Relaxed structures: Sc2Rh5CuB2

In Sc2Rh5CuB2, one B atom in 8 was replaced by C or Ga. All runs used one cell of 40 atoms, in which the atoms and the lattice relaxed.

Sc2Rh5CuB2 (P4/mbm), relaxed in r2SCAN+D3(BJ)-ATM:
{"group": "P4/mbm", "cell": {"a": 9.196, "c": 3.038}, "sites": [["B", "4g", 0.1268, 0.3732, 0], ["Cu", "2a", 0, 0, 0], ["Rh", "2c", 0, 0.5, 0.5], ["Rh", "8j", 0.0708, 0.2154, 0.5], ["Sc", "4g", 0.1753, 0.6753, 0]]}

Sc2Rh5CuB2 (P4/mbm), relaxed in HSE06:
{"group": "P4/mbm", "cell": {"a": 9.265, "c": 2.998}, "sites": [["B", "4g", 0.1273, 0.3727, 0], ["Cu", "2a", 0, 0, 0], ["Rh", "2c", 0, 0.5, 0.5], ["Rh", "8j", 0.071, 0.217, 0.5], ["Sc", "4g", 0.1759, 0.6759, 0]]}

Sc2Rh5CuB2 (P4/mbm), relaxed in HSEsol:
{"group": "P4/mbm", "cell": {"a": 9.192, "c": 2.975}, "sites": [["B", "4g", 0.1274, 0.3726, 0], ["Cu", "2a", 0, 0, 0], ["Rh", "2c", 0, 0.5, 0.5], ["Rh", "8j", 0.0708, 0.2162, 0.5], ["Sc", "4g", 0.1759, 0.6759, 0]]}

C substituting for B in Sc2Rh5CuB2 (P4/mbm), 1 in 8, relaxed in r2SCAN:
{"group": "Amm2", "cell": {"a": 6.104, "b": 13.012, "c": 13.009}, "sites": [["B", "2a", 0, 0, 0.1277], ["B", "2b", 0.5, 0, 0.1249], ["B", "2b", 0.5, 0, 0.8726], ["B", "4d", 0, 0.1265, 0.5002], ["B", "4e", 0.5, 0.127, 0.4998], ["C", "2a", 0, 0, 0.8698], ["Cu", "4d", 0, 0.2498, 0.2498], ["Cu", "4e", 0.5, 0.2482, 0.7513], ["Rh", "4c", 0.2463, 0, 0.9992], ["Rh", "4c", 0.2504, 0, 0.4995], ["Rh", "8f", 0.2455, 0.105, 0.823], ["Rh", "8f", 0.2494, 0.1782, 0.3934], ["Rh", "8f", 0.2507, 0.1773, 0.6072], ["Rh", "8f", 0.2513, 0.1069, 0.1775], ["Sc", "2a", 0, 0, 0.3248], ["Sc", "2a", 0, 0, 0.6741], ["Sc", "2b", 0.5, 0, 0.3243], ["Sc", "2b", 0.5, 0, 0.6747], ["Sc", "4d", 0, 0.1763, 0.0028], ["Sc", "4e", 0.5, 0.1748, 0.9987]]}

C substituting for B in Sc2Rh5CuB2 (P4/mbm), 1 in 8, relaxed in PBEsol:
{"group": "Amm2", "cell": {"a": 6.068, "b": 12.941, "c": 12.939}, "sites": [["B", "2a", 0, 0, 0.1278], ["B", "2b", 0.5, 0, 0.1245], ["B", "2b", 0.5, 0, 0.8731], ["B", "4d", 0, 0.1262, 0.5002], ["B", "4e", 0.5, 0.1268, 0.4998], ["C", "2a", 0, 0, 0.8707], ["Cu", "4d", 0, 0.2497, 0.2497], ["Cu", "4e", 0.5, 0.248, 0.7514], ["Rh", "4c", 0.2451, 0, 0.9991], ["Rh", "4c", 0.2505, 0, 0.4995], ["Rh", "8f", 0.2447, 0.1053, 0.8231], ["Rh", "8f", 0.2494, 0.1781, 0.393], ["Rh", "8f", 0.2508, 0.1773, 0.6075], ["Rh", "8f", 0.2515, 0.1073, 0.1774], ["Sc", "2a", 0, 0, 0.3246], ["Sc", "2a", 0, 0, 0.6743], ["Sc", "2b", 0.5, 0, 0.3241], ["Sc", "2b", 0.5, 0, 0.6752], ["Sc", "4d", 0, 0.1768, 0.0027], ["Sc", "4e", 0.5, 0.1748, 0.9986]]}

C substituting for B in Sc2Rh5CuB2 (P4/mbm), 1 in 8, relaxed in r2SCAN+D3(BJ)-ATM:
{"group": "Amm2", "cell": {"a": 6.09, "b": 12.978, "c": 12.977}, "sites": [["B", "2a", 0, 0, 0.1277], ["B", "2b", 0.5, 0, 0.1249], ["B", "2b", 0.5, 0, 0.8726], ["B", "4d", 0, 0.1265, 0.5002], ["B", "4e", 0.5, 0.127, 0.4998], ["C", "2a", 0, 0, 0.87], ["Cu", "4d", 0, 0.2498, 0.2498], ["Cu", "4e", 0.5, 0.2481, 0.7513], ["Rh", "4c", 0.2463, 0, 0.9991], ["Rh", "4c", 0.2504, 0, 0.4995], ["Rh", "8f", 0.2456, 0.1052, 0.823], ["Rh", "8f", 0.2494, 0.1782, 0.3932], ["Rh", "8f", 0.2506, 0.1774, 0.6074], ["Rh", "8f", 0.2512, 0.1071, 0.1775], ["Sc", "2a", 0, 0, 0.3248], ["Sc", "2a", 0, 0, 0.6742], ["Sc", "2b", 0.5, 0, 0.3243], ["Sc", "2b", 0.5, 0, 0.6748], ["Sc", "4d", 0, 0.1763, 0.0025], ["Sc", "4e", 0.5, 0.1748, 0.9988]]}

C substituting for B in Sc2Rh5CuB2 (P4/mbm), 1 in 8, relaxed in HSE06:
{"group": "Amm2", "cell": {"a": 6.02, "b": 13.063, "c": 13.063}, "sites": [["B", "2a", 0, 0, 0.1274], ["B", "2b", 0.5, 0, 0.1249], ["B", "2b", 0.5, 0, 0.8724], ["B", "4d", 0, 0.1269, 0.5002], ["B", "4e", 0.5, 0.1273, 0.5], ["C", "2a", 0, 0, 0.8698], ["Cu", "4d", 0, 0.2499, 0.2501], ["Cu", "4e", 0.5, 0.248, 0.7515], ["Rh", "4c", 0.2464, 0, 0.9989], ["Rh", "4c", 0.2503, 0, 0.4996], ["Rh", "8f", 0.2452, 0.1041, 0.8238], ["Rh", "8f", 0.2495, 0.1777, 0.394], ["Rh", "8f", 0.2506, 0.1769, 0.6067], ["Rh", "8f", 0.2512, 0.1064, 0.1767], ["Sc", "2a", 0, 0, 0.324], ["Sc", "2a", 0, 0, 0.6751], ["Sc", "2b", 0.5, 0, 0.3236], ["Sc", "2b", 0.5, 0, 0.6759], ["Sc", "4d", 0, 0.1766, 0.0026], ["Sc", "4e", 0.5, 0.175, 0.9981]]}

C substituting for B in Sc2Rh5CuB2 (P4/mbm), 1 in 8, relaxed in HSEsol:
{"group": "Amm2", "cell": {"a": 5.978, "b": 12.955, "c": 12.954}, "sites": [["B", "2a", 0, 0, 0.1276], ["B", "2b", 0.5, 0, 0.125], ["B", "2b", 0.5, 0, 0.8724], ["B", "4d", 0, 0.1269, 0.5003], ["B", "4e", 0.5, 0.1274, 0.5], ["C", "2a", 0, 0, 0.87], ["Cu", "4d", 0, 0.2499, 0.25], ["Cu", "4e", 0.5, 0.248, 0.7514], ["Rh", "4c", 0.2462, 0, 0.9988], ["Rh", "4c", 0.2503, 0, 0.4996], ["Rh", "8f", 0.2451, 0.1046, 0.8236], ["Rh", "8f", 0.2495, 0.178, 0.3935], ["Rh", "8f", 0.2506, 0.1772, 0.6071], ["Rh", "8f", 0.2512, 0.1069, 0.177], ["Sc", "2a", 0, 0, 0.3241], ["Sc", "2a", 0, 0, 0.6752], ["Sc", "2b", 0.5, 0, 0.3237], ["Sc", "2b", 0.5, 0, 0.6758], ["Sc", "4d", 0, 0.1765, 0.0024], ["Sc", "4e", 0.5, 0.175, 0.9982]]}

Ga substituting for B in Sc2Rh5CuB2 (P4/mbm), 1 in 8, relaxed in r2SCAN:
{"group": "Amm2", "cell": {"a": 6.24, "b": 13.033, "c": 13.021}, "sites": [["B", "2a", 0, 0, 0.1246], ["B", "2b", 0.5, 0, 0.1323], ["B", "2b", 0.5, 0, 0.8735], ["B", "4d", 0, 0.1277, 0.4976], ["B", "4e", 0.5, 0.1266, 0.4989], ["Cu", "4d", 0, 0.2471, 0.7513], ["Cu", "4e", 0.5, 0.242, 0.2448], ["Ga", "2a", 0, 0, 0.8711], ["Rh", "4c", 0.2509, 0, 0.4991], ["Rh", "4c", 0.2704, 0, 0.0041], ["Rh", "8f", 0.2446, 0.1056, 0.1797], ["Rh", "8f", 0.2496, 0.1769, 0.6059], ["Rh", "8f", 0.251, 0.1777, 0.3937], ["Rh", "8f", 0.2778, 0.1147, 0.8195], ["Sc", "2a", 0, 0, 0.3256], ["Sc", "2a", 0, 0, 0.6656], ["Sc", "2b", 0.5, 0, 0.3258], ["Sc", "2b", 0.5, 0, 0.6718], ["Sc", "4d", 0, 0.1762, 0.0042], ["Sc", "4e", 0.5, 0.1785, 0.0072]]}

Ga substituting for B in Sc2Rh5CuB2 (P4/mbm), 1 in 8, relaxed in PBEsol:
{"group": "Amm2", "cell": {"a": 6.21, "b": 12.96, "c": 12.94}, "sites": [["B", "2a", 0, 0, 0.1232], ["B", "2b", 0.5, 0, 0.1324], ["B", "2b", 0.5, 0, 0.8736], ["B", "4d", 0, 0.1273, 0.4977], ["B", "4e", 0.5, 0.1262, 0.4991], ["Cu", "4d", 0, 0.2468, 0.7517], ["Cu", "4e", 0.5, 0.2414, 0.2443], ["Ga", "2a", 0, 0, 0.8709], ["Rh", "4c", 0.2507, 0, 0.4991], ["Rh", "4c", 0.2712, 0, 0.0041], ["Rh", "8f", 0.2434, 0.1059, 0.1796], ["Rh", "8f", 0.2491, 0.1767, 0.6064], ["Rh", "8f", 0.2513, 0.1776, 0.3934], ["Rh", "8f", 0.2787, 0.1154, 0.8197], ["Sc", "2a", 0, 0, 0.3254], ["Sc", "2a", 0, 0, 0.666], ["Sc", "2b", 0.5, 0, 0.3256], ["Sc", "2b", 0.5, 0, 0.6719], ["Sc", "4d", 0, 0.1763, 0.0032], ["Sc", "4e", 0.5, 0.1789, 0.0081]]}

Ga substituting for B in Sc2Rh5CuB2 (P4/mbm), 1 in 8, relaxed in r2SCAN+D3(BJ)-ATM:
{"group": "Amm2", "cell": {"a": 6.224, "b": 13.001, "c": 12.986}, "sites": [["B", "2a", 0, 0, 0.1242], ["B", "2b", 0.5, 0, 0.1323], ["B", "2b", 0.5, 0, 0.8736], ["B", "4d", 0, 0.1276, 0.4977], ["B", "4e", 0.5, 0.1265, 0.499], ["Cu", "4d", 0, 0.247, 0.7515], ["Cu", "4e", 0.5, 0.2419, 0.2446], ["Ga", "2a", 0, 0, 0.871], ["Rh", "4c", 0.2508, 0, 0.4991], ["Rh", "4c", 0.2702, 0, 0.0041], ["Rh", "8f", 0.2442, 0.1058, 0.1797], ["Rh", "8f", 0.2494, 0.1769, 0.6062], ["Rh", "8f", 0.251, 0.1776, 0.3935], ["Rh", "8f", 0.2778, 0.1149, 0.8196], ["Sc", "2a", 0, 0, 0.3255], ["Sc", "2a", 0, 0, 0.6658], ["Sc", "2b", 0.5, 0, 0.3257], ["Sc", "2b", 0.5, 0, 0.6719], ["Sc", "4d", 0, 0.1762, 0.0039], ["Sc", "4e", 0.5, 0.1785, 0.0073]]}

Ga substituting for B in Sc2Rh5CuB2 (P4/mbm), 1 in 8, relaxed in HSE06:
{"group": "Amm2", "cell": {"a": 6.193, "b": 13.049, "c": 13.043}, "sites": [["B", "2a", 0, 0, 0.1255], ["B", "2b", 0.5, 0, 0.132], ["B", "2b", 0.5, 0, 0.8734], ["B", "4d", 0, 0.1277, 0.4977], ["B", "4e", 0.5, 0.1265, 0.4989], ["Cu", "4d", 0, 0.2476, 0.751], ["Cu", "4e", 0.5, 0.2425, 0.2452], ["Ga", "2a", 0, 0, 0.8717], ["Rh", "4c", 0.2507, 0, 0.4991], ["Rh", "4c", 0.27, 0, 0.0042], ["Rh", "8f", 0.2459, 0.1048, 0.1793], ["Rh", "8f", 0.2505, 0.1766, 0.6051], ["Rh", "8f", 0.251, 0.1772, 0.3944], ["Rh", "8f", 0.2772, 0.1136, 0.8197], ["Sc", "2a", 0, 0, 0.3251], ["Sc", "2a", 0, 0, 0.6655], ["Sc", "2b", 0.5, 0, 0.3255], ["Sc", "2b", 0.5, 0, 0.6722], ["Sc", "4d", 0, 0.1767, 0.0053], ["Sc", "4e", 0.5, 0.1785, 0.0062]]}

Ga substituting for B in Sc2Rh5CuB2 (P4/mbm), 1 in 8, relaxed in HSEsol:
{"group": "Amm2", "cell": {"a": 6.14, "b": 12.947, "c": 12.94}, "sites": [["B", "2a", 0, 0, 0.1252], ["B", "2b", 0.5, 0, 0.1321], ["B", "2b", 0.5, 0, 0.8733], ["B", "4d", 0, 0.1276, 0.4978], ["B", "4e", 0.5, 0.1266, 0.499], ["Cu", "4d", 0, 0.2476, 0.751], ["Cu", "4e", 0.5, 0.2424, 0.2451], ["Ga", "2a", 0, 0, 0.8714], ["Rh", "4c", 0.2506, 0, 0.4992], ["Rh", "4c", 0.2696, 0, 0.0042], ["Rh", "8f", 0.2457, 0.1053, 0.1795], ["Rh", "8f", 0.2503, 0.1769, 0.6057], ["Rh", "8f", 0.2512, 0.1774, 0.3938], ["Rh", "8f", 0.2769, 0.1142, 0.8196], ["Sc", "2a", 0, 0, 0.325], ["Sc", "2a", 0, 0, 0.6659], ["Sc", "2b", 0.5, 0, 0.3256], ["Sc", "2b", 0.5, 0, 0.6723], ["Sc", "4d", 0, 0.1765, 0.0047], ["Sc", "4e", 0.5, 0.1784, 0.0065]]}
